Relaxed structures from a DFT study of these cases:
- triisobutylaluminium adsorbed on methylated amorphous SiO2 (a model of SiOCH), with 2.8 Si-CH3 and 1.4 OH per nm²
- the reaction O-H* + Al(iBu)3 → O-Al(iBu)2* + isobutane (Al(iBu)3 = triisobutylaluminium) on methylated amorphous SiO2 (a model of SiOCH), with 2.8 Si-CH3 and 1.4 OH per nm²

They can include metastable forms and reference structures, such as a clean host or a free molecule. Learned potentials proposed many of the starting structures, and made any amorphous part.

A slab (C4H20O56Si29), relaxed in r2SCAN+rVV10 with the first 34 atoms held:
109
Lattice="12.0481 0 0 -0.1842 12.0409 0 0 0 35" pbc="T T F"
H 6.495 8.504 6
H 1.397 2.37 6.221
H 5.891 4.253 6.189
H 11.44 11.547 6.236
O 0.269 11.59 6.618
O 0.771 2.226 6.933
O 8.161 3.645 7.092
H 10.634 4.226 7.212
Si 6.606 3.958 7.436
Si 6.571 8.685 7.449
Si 0.771 0.764 7.654
O 7.192 10.182 7.744
H 2.94 4.14 7.884
Si 9.444 3.98 8.027
O 5.941 2.668 8.148
O 7.549 7.546 8.092
O 5.076 8.57 8.086
O 2.237 0.405 8.21
O 6.488 5.182 8.481
O 9.145 0.083 8.704
O 11.695 0.874 8.784
O 9.067 5.368 8.81
O 3.884 10.753 8.875
O 9.703 2.679 8.951
Si 7.654 6.183 8.968
Si 7.948 10.878 9
Si 3.326 0.06 9.346
Si 10.2 1.178 9.301
Si 4.285 9.267 9.312
O 8.806 9.659 9.647
O 2.968 8.441 9.835
O 6.863 11.426 10.101
O 5.329 9.28 10.562
O 2.308 11.819 10.685
Si 3.015 4.297 9.332
O 3.009 5.892 9.471
O 4.473 1.164 9.663
Si 5.368 2.514 9.671
O 4.384 3.746 9.99
O 1.803 3.595 10.151
O 7.305 6.465 10.515
Si 2.848 7.024 10.582
O 6.537 2.625 10.812
O 10.325 1.085 10.903
Si 9.201 9.479 11.211
O 1.408 6.794 11.294
O 11.727 3.258 11.544
O 10.681 10.026 11.472
O 4.136 7.033 11.582
Si 1.298 3.316 11.668
O 9.018 7.967 11.72
Si 7.093 11.466 11.715
Si 10.469 2.328 11.93
O 9.042 3.151 11.875
Si 4.967 8.403 11.919
Si 7.578 2.41 12.041
Si 7.672 7.091 11.952
Si 2.007 0.295 12.131
O 7.934 0.845 12.065
O 8.179 10.353 12.097
O 1.964 1.929 12.218
O 0.317 11.83 12.332
O 6.407 7.967 12.517
O 1.687 4.575 12.643
O 5.863 11.263 12.744
Si 1.159 6.122 12.757
Si 11.438 10.598 12.775
O 3.971 9.251 12.865
O 7.997 5.962 13.034
O 0.281 9.348 13.274
O 2.735 11.622 13.265
O 10.768 1.802 13.415
O 11.699 6.128 13.36
O 7.073 2.757 13.542
H 9.215 3.892 13.735
O 1.935 7.17 13.745
O 10.418 11.23 13.886
Si 3.353 10.282 13.957
Si 1.134 8.477 14.345
Si 5.966 11.243 14.411
Si 10.318 0.688 14.502
O 9.175 4.28 14.619
Si 8.501 5.77 14.574
H 7.062 9.109 14.69
H 8.276 10.379 14.731
O 8.782 1.016 14.841
O 6.232 0.723 14.931
Si 7.381 1.864 14.914
Si 11.298 6.483 14.939
O 2.254 9.51 14.88
O 4.529 10.715 14.949
O 9.707 6.811 14.952
C 7.269 10.119 15.047
H 6.243 5.426 15.446
O 0.056 7.86 15.379
C 7.099 6.04 15.728
H 6.791 7.087 15.683
H 11.426 4.171 15.776
O 11.15 0.864 15.879
H 12.007 0.443 15.954
H 0.875 5.075 16.078
C 11.832 5.138 16.072
H 7.233 10.113 16.139
C 7.236 2.767 16.502
H 6.302 3.326 16.56
H 8.07 3.435 16.693
H 7.365 5.818 16.762
H 11.513 5.349 17.095
H 7.212 2.007 17.287

A slab (AlC12H37O56Si29), relaxed in r2SCAN+rVV10 with the first 34 atoms held:
135
Lattice="12.0481 0 0 -0.1842 12.0409 0 0 0 35" pbc="T T F"
H 6.495 8.504 6
H 1.397 2.37 6.221
H 5.891 4.253 6.189
H 11.44 11.547 6.236
O 0.269 11.59 6.618
O 0.771 2.226 6.933
O 8.161 3.645 7.092
H 10.634 4.226 7.212
Si 6.606 3.958 7.436
Si 6.571 8.685 7.449
Si 0.771 0.764 7.654
O 7.192 10.182 7.744
H 2.94 4.14 7.884
Si 9.444 3.98 8.027
O 5.941 2.668 8.148
O 7.549 7.546 8.092
O 5.076 8.57 8.086
O 2.237 0.405 8.21
O 6.488 5.182 8.481
O 9.145 0.083 8.704
O 11.695 0.874 8.784
O 9.067 5.368 8.81
O 3.884 10.753 8.875
O 9.703 2.679 8.951
Si 7.654 6.183 8.968
Si 7.948 10.878 9
Si 3.326 0.06 9.346
Si 10.2 1.178 9.301
Si 4.285 9.267 9.312
O 8.806 9.659 9.647
O 2.968 8.441 9.835
O 6.863 11.426 10.101
O 5.329 9.28 10.562
O 2.308 11.819 10.685
Si 3.013 4.299 9.331
O 3.008 5.893 9.473
O 4.474 1.164 9.663
Si 5.367 2.516 9.671
O 4.38 3.745 9.99
O 1.798 3.6 10.15
O 7.304 6.467 10.515
Si 2.85 7.025 10.584
O 6.535 2.639 10.812
O 10.328 1.084 10.903
Si 9.207 9.482 11.211
O 1.411 6.795 11.301
O 10.691 10.017 11.471
O 11.728 3.257 11.552
O 4.137 7.035 11.586
Si 1.299 3.313 11.666
O 9.02 7.969 11.718
Si 7.096 11.469 11.715
Si 10.471 2.322 11.936
O 9.047 3.154 11.878
Si 7.674 7.096 11.949
Si 4.971 8.404 11.92
O 7.933 0.852 12.045
Si 7.581 2.416 12.037
Si 2.007 0.293 12.132
O 8.184 10.357 12.095
O 1.969 1.927 12.21
O 0.321 11.823 12.336
O 6.411 7.97 12.518
O 1.691 4.571 12.647
Si 1.167 6.119 12.762
Si 11.443 10.59 12.78
O 5.871 11.274 12.752
O 3.982 9.252 12.874
O 8 5.964 13.029
O 0.29 9.337 13.273
O 2.743 11.62 13.26
O 10.771 1.795 13.419
O 11.709 6.119 13.372
O 7.081 2.756 13.543
H 9.215 3.897 13.711
O 1.943 7.163 13.755
O 10.409 11.209 13.876
Si 3.358 10.285 13.959
Si 1.145 8.477 14.348
Si 5.965 11.257 14.419
Si 10.329 0.666 14.503
O 9.205 4.291 14.594
Si 8.511 5.773 14.563
H 7.024 9.113 14.737
H 8.266 10.359 14.713
O 8.763 0.954 14.778
O 6.216 0.74 14.942
Si 7.401 1.847 14.902
Si 11.298 6.495 14.94
O 9.709 6.823 14.947
O 2.266 9.505 14.884
H 1.535 2.808 14.98
H 4.351 3.346 15.034
O 4.527 10.728 14.955
C 7.263 10.128 15.06
H 3.139 4.618 15.18
H 2.428 1.36 15.323
H 6.251 5.439 15.412
O 0.069 7.857 15.388
C 7.114 6.027 15.724
H 6.824 7.08 15.715
O 11.174 0.832 15.838
C 1.916 2.198 15.814
C 3.767 3.931 15.752
H 11.326 4.207 15.784
H 0.83 5.03 16.103
C 11.791 5.144 16.094
H 7.25 10.153 16.152
H 4.454 4.532 16.354
C 7.36 2.745 16.501
C 2.931 3.008 16.636
H 6.492 3.395 16.586
H 8.263 3.325 16.671
H 7.369 5.76 16.75
H 4.443 1.469 16.753
Al 0.312 1.638 16.767
H 11.472 5.377 17.112
H 7.279 1.984 17.282
C 3.836 2.072 17.434
H 2.391 3.644 17.354
H 3.257 1.386 18.056
H 4.509 2.629 18.09
C 11.863 2.021 18.619
H 1.355 11.875 18.613
H 11.664 3.097 18.716
H 10.898 1.53 18.808
H 1.753 2.136 19.549
C 1.116 0.095 19.591
C 0.815 1.588 19.703
H 0.015 11.553 19.717
H 1.647 11.806 20.348
C 0.307 1.922 21.104
H 0.104 2.99 21.204
H 11.424 1.386 21.308
H 1.033 1.64 21.871

A slab (AlC12H37O56Si29), relaxed in r2SCAN+rVV10 with the first 34 atoms held:
135
Lattice="12.0481 0 0 -0.1842 12.0409 0 0 0 35" pbc="T T F"
H 6.495 8.504 6
H 1.397 2.37 6.221
H 5.891 4.253 6.189
H 11.44 11.547 6.236
O 0.269 11.59 6.618
O 0.771 2.226 6.933
O 8.161 3.645 7.092
H 10.634 4.226 7.212
Si 6.606 3.958 7.436
Si 6.571 8.685 7.449
Si 0.771 0.764 7.654
O 7.192 10.182 7.744
H 2.94 4.14 7.884
Si 9.444 3.98 8.027
O 5.941 2.668 8.148
O 7.549 7.546 8.092
O 5.076 8.57 8.086
O 2.237 0.405 8.21
O 6.488 5.182 8.481
O 9.145 0.083 8.704
O 11.695 0.874 8.784
O 9.067 5.368 8.81
O 3.884 10.753 8.875
O 9.703 2.679 8.951
Si 7.654 6.183 8.968
Si 7.948 10.878 9
Si 3.326 0.06 9.346
Si 10.2 1.178 9.301
Si 4.285 9.267 9.312
O 8.806 9.659 9.647
O 2.968 8.441 9.835
O 6.863 11.426 10.101
O 5.329 9.28 10.562
O 2.308 11.819 10.685
Si 3.013 4.299 9.332
O 3.009 5.894 9.474
O 4.473 1.164 9.663
Si 5.367 2.516 9.671
O 4.381 3.745 9.99
O 1.799 3.602 10.152
O 7.305 6.466 10.515
Si 2.85 7.025 10.585
O 6.535 2.634 10.814
O 10.329 1.085 10.902
Si 9.207 9.481 11.209
O 1.411 6.795 11.302
O 10.692 10.018 11.462
O 11.728 3.259 11.551
O 4.136 7.036 11.587
Si 1.299 3.316 11.668
O 9.022 7.969 11.718
Si 7.097 11.469 11.715
Si 10.47 2.325 11.934
O 9.046 3.155 11.872
Si 4.972 8.403 11.92
Si 7.582 2.415 12.038
Si 7.676 7.095 11.95
Si 2.006 0.296 12.13
O 7.935 0.85 12.052
O 8.183 10.354 12.094
O 1.969 1.929 12.21
O 0.32 11.826 12.337
O 6.413 7.969 12.517
O 1.691 4.573 12.648
Si 1.166 6.121 12.764
Si 11.438 10.593 12.772
O 5.872 11.273 12.752
O 3.985 9.253 12.874
O 8.003 5.966 13.032
O 0.285 9.343 13.273
O 2.742 11.623 13.258
O 10.765 1.8 13.418
O 11.71 6.121 13.378
O 7.087 2.757 13.545
H 9.224 3.898 13.73
O 1.941 7.169 13.755
O 10.397 11.212 13.86
Si 3.36 10.288 13.955
Si 1.142 8.481 14.346
Si 5.966 11.259 14.419
Si 10.331 0.669 14.501
O 9.198 4.294 14.612
Si 8.511 5.778 14.57
H 7.024 9.114 14.743
H 8.266 10.359 14.712
O 8.773 0.97 14.804
O 6.222 0.741 14.941
Si 7.404 1.854 14.908
Si 11.299 6.497 14.948
O 2.262 9.514 14.879
O 9.71 6.827 14.951
O 4.526 10.733 14.955
H 1.432 2.736 15.08
H 4.334 3.342 15.082
C 7.263 10.13 15.062
H 2.543 1.405 15.215
H 3.069 4.562 15.199
H 6.238 5.473 15.414
O 0.067 7.867 15.388
C 7.113 6.044 15.728
H 6.841 7.102 15.728
O 11.2 0.8 15.823
C 1.945 2.104 15.819
C 3.717 3.907 15.788
H 11.382 4.202 15.809
H 0.849 5.078 16.125
C 11.808 5.16 16.107
H 7.253 10.16 16.154
H 4.372 4.54 16.393
C 7.337 2.76 16.501
H 6.478 3.426 16.557
C 2.907 2.954 16.664
H 8.245 3.327 16.688
Al 0.54 1.128 16.76
H 4.446 1.444 16.817
H 7.364 5.766 16.752
H 11.32 10.428 17.038
H 11.477 5.393 17.122
H 1.819 10.75 17.207
H 7.222 2.008 17.285
H 2.323 3.567 17.367
C 3.837 2.063 17.483
H 3.277 1.393 18.139
H 4.511 2.656 18.106
C 11.287 10.303 18.126
H 11.352 9.232 18.328
C 1.724 10.571 18.286
H 1.845 9.495 18.434
H 10.312 10.66 18.465
C 0.421 0.546 18.626
C 0.376 11.061 18.806
H 2.557 11.079 18.777
H 11.499 0.869 19.025
H 1.181 1.053 19.231
H 0.33 10.834 19.879

A slab (AlC16H47O56Si29), relaxed in r2SCAN+rVV10 with the first 34 atoms held:
149
Lattice="12.0481 0 0 -0.1842 12.0409 0 0 0 35" pbc="T T F"
H 6.495 8.504 6
H 1.397 2.37 6.221
H 5.891 4.253 6.189
H 11.44 11.547 6.236
O 0.269 11.59 6.618
O 0.771 2.226 6.933
O 8.161 3.645 7.092
H 10.634 4.226 7.212
Si 6.606 3.958 7.436
Si 6.571 8.685 7.449
Si 0.771 0.764 7.654
O 7.192 10.182 7.744
H 2.94 4.14 7.884
Si 9.444 3.98 8.027
O 5.941 2.668 8.148
O 7.549 7.546 8.092
O 5.076 8.57 8.086
O 2.237 0.405 8.21
O 6.488 5.182 8.481
O 9.145 0.083 8.704
O 11.695 0.874 8.784
O 9.067 5.368 8.81
O 3.884 10.753 8.875
O 9.703 2.679 8.951
Si 7.654 6.183 8.968
Si 7.948 10.878 9
Si 3.326 0.06 9.346
Si 10.2 1.178 9.301
Si 4.285 9.267 9.312
O 8.806 9.659 9.647
O 2.968 8.441 9.835
O 6.863 11.426 10.101
O 5.329 9.28 10.562
O 2.308 11.819 10.685
Si 3.021 4.302 9.329
O 3.025 5.897 9.462
O 4.47 1.164 9.66
Si 5.366 2.511 9.668
O 4.387 3.745 9.991
O 1.806 3.607 10.15
O 7.314 6.461 10.519
Si 2.853 7.022 10.578
O 6.534 2.604 10.809
O 10.33 1.096 10.904
Si 9.204 9.478 11.212
O 1.408 6.784 11.278
O 11.73 3.277 11.535
O 10.678 10.046 11.476
O 4.137 7.031 11.582
Si 1.304 3.328 11.666
O 9.023 7.967 11.721
Si 7.097 11.463 11.714
O 9.027 3.167 11.839
Si 10.458 2.363 11.902
Si 4.968 8.402 11.918
Si 7.578 2.407 12.035
Si 7.676 7.089 11.96
Si 2.012 0.3 12.133
O 7.945 0.84 12.083
O 8.181 10.35 12.096
O 1.965 1.935 12.21
O 0.317 11.849 12.362
O 6.409 7.969 12.514
O 1.692 4.582 12.647
O 5.863 11.247 12.729
Si 1.157 6.131 12.75
Si 11.419 10.623 12.787
O 3.964 9.251 12.856
O 7.995 5.968 13.052
O 11.699 6.127 13.35
O 0.238 9.377 13.317
O 2.746 11.63 13.262
O 10.73 1.855 13.404
O 7.08 2.761 13.533
O 1.926 7.199 13.721
H 9.195 3.9 13.797
O 10.365 11.284 13.863
Si 3.357 10.282 13.954
Si 1.125 8.491 14.354
Si 5.98 11.223 14.396
Si 10.27 0.736 14.464
Si 8.484 5.794 14.604
O 9.112 4.281 14.68
H 7.123 9.109 14.674
H 8.303 10.406 14.767
O 6.247 0.707 14.891
Si 7.338 1.899 14.932
Si 11.304 6.476 14.936
O 9.717 6.812 14.942
O 2.254 9.519 14.874
O 4.546 10.696 14.937
O 8.79 1.094 14.951
C 7.293 10.12 15.045
H 2.939 1.886 15.154
O 0.066 7.845 15.383
H 1.295 2.442 15.514
H 6.218 5.554 15.512
H 0.174 0.881 15.583
H 6.85 7.19 15.723
O 11.272 0.909 15.775
H 11.425 4.166 15.785
C 7.107 6.129 15.767
C 2.245 2.129 15.963
H 0.897 5.055 16.022
C 11.855 5.13 16.053
H 7.222 10.104 16.136
H 1.812 0.064 16.394
H 5.995 3.305 16.354
C 6.974 2.831 16.458
H 2.63 3.01 16.486
H 10.808 10.041 16.541
H 4.239 0.491 16.748
H 7.713 3.573 16.734
H 7.385 5.906 16.799
C 2.116 0.969 16.957
H 11.574 5.352 17.085
H 9.859 3.123 17.193
H 6.896 2.105 17.271
C 3.499 0.662 17.532
H 8.852 8.891 17.547
H 10.282 7.854 17.596
C 10.731 9.991 17.638
Al 11.175 1.007 17.785
H 9.091 11.393 17.765
H 0.495 8.809 17.875
H 0.78 10.552 17.872
C 9.852 8.786 17.974
C 1.089 1.27 18.067
H 3.831 1.505 18.146
C 10.029 2.585 18.136
C 10.122 11.305 18.15
C 0.088 9.771 18.193
H 3.282 11.818 18.171
H 9.521 5.309 18.345
H 1.274 2.298 18.412
H 9.032 2.245 18.454
H 1.339 0.644 18.936
H 11.532 3.934 18.884
H 9.743 8.689 19.058
C 10.538 3.579 19.188
H 9.988 11.218 19.241
C 9.623 4.797 19.307
H 0.067 9.784 19.288
H 8.621 4.487 19.622
H 9.993 5.525 20.034
H 11.403 2.066 20.497
C 10.694 2.898 20.546
H 9.734 2.495 20.881
H 11.051 3.593 21.31

A slab (C4H20O56Si29), relaxed in r2SCAN+rVV10 with the first 34 atoms held:
109
Lattice="12.0481 0 0 -0.1842 12.0409 0 0 0 35" pbc="T T F"
H 6.495 8.504 6
H 1.397 2.37 6.221
H 5.891 4.253 6.189
H 11.44 11.547 6.236
O 0.269 11.59 6.618
O 0.771 2.226 6.933
O 8.161 3.645 7.092
H 10.634 4.226 7.212
Si 6.606 3.958 7.436
Si 6.571 8.685 7.449
Si 0.771 0.764 7.654
O 7.192 10.182 7.744
H 2.94 4.14 7.884
Si 9.444 3.98 8.027
O 5.941 2.668 8.148
O 7.549 7.546 8.092
O 5.076 8.57 8.086
O 2.237 0.405 8.21
O 6.488 5.182 8.481
O 9.145 0.083 8.704
O 11.695 0.874 8.784
O 9.067 5.368 8.81
O 3.884 10.753 8.875
O 9.703 2.679 8.951
Si 7.654 6.183 8.968
Si 7.948 10.878 9
Si 3.326 0.06 9.346
Si 10.2 1.178 9.301
Si 4.285 9.267 9.312
O 8.806 9.659 9.647
O 2.968 8.441 9.835
O 6.863 11.426 10.101
O 5.329 9.28 10.562
O 2.308 11.819 10.685
Si 3.015 4.297 9.332
O 3.01 5.892 9.471
O 4.473 1.164 9.663
Si 5.368 2.514 9.671
O 4.384 3.745 9.99
O 1.802 3.596 10.152
O 7.305 6.466 10.515
Si 2.85 7.024 10.582
O 6.538 2.625 10.812
O 10.325 1.085 10.903
Si 9.201 9.479 11.211
O 1.409 6.793 11.293
O 11.727 3.258 11.546
O 10.682 10.025 11.47
O 4.136 7.033 11.583
Si 1.298 3.316 11.668
O 9.017 7.968 11.721
Si 7.093 11.465 11.715
Si 10.47 2.326 11.933
O 9.043 3.15 11.879
Si 4.967 8.403 11.919
Si 7.578 2.41 12.041
Si 7.671 7.092 11.953
Si 2.007 0.296 12.131
O 7.934 0.845 12.064
O 8.181 10.353 12.097
O 1.964 1.928 12.218
O 0.318 11.828 12.331
O 6.407 7.968 12.518
O 1.688 4.574 12.644
O 5.864 11.262 12.744
Si 1.16 6.122 12.757
Si 11.44 10.596 12.773
O 3.971 9.251 12.867
O 7.996 5.963 13.034
O 0.281 9.346 13.271
O 2.735 11.624 13.265
O 10.771 1.798 13.416
O 11.701 6.128 13.36
O 7.07 2.756 13.542
H 9.209 3.892 13.73
O 1.936 7.169 13.748
O 10.419 11.225 13.885
Si 3.352 10.283 13.956
Si 1.135 8.477 14.344
Si 5.966 11.243 14.411
Si 10.319 0.683 14.501
O 9.172 4.278 14.616
Si 8.501 5.77 14.574
H 7.054 9.107 14.7
H 8.274 10.371 14.725
O 8.782 1.014 14.836
O 6.232 0.723 14.931
Si 7.382 1.863 14.913
Si 11.299 6.483 14.939
O 2.253 9.512 14.88
O 4.528 10.716 14.949
O 9.707 6.81 14.953
C 7.268 10.119 15.049
H 6.234 5.448 15.433
O 0.057 7.861 15.379
C 7.099 6.043 15.728
H 6.81 7.095 15.698
H 11.422 4.174 15.783
O 11.152 0.851 15.878
H 11.975 0.37 15.977
H 0.876 5.071 16.072
C 11.834 5.14 16.073
H 7.236 10.12 16.141
C 7.248 2.764 16.503
H 6.333 3.353 16.559
H 8.102 3.405 16.698
H 7.357 5.8 16.759
H 11.523 5.357 17.096
H 7.196 2.004 17.285
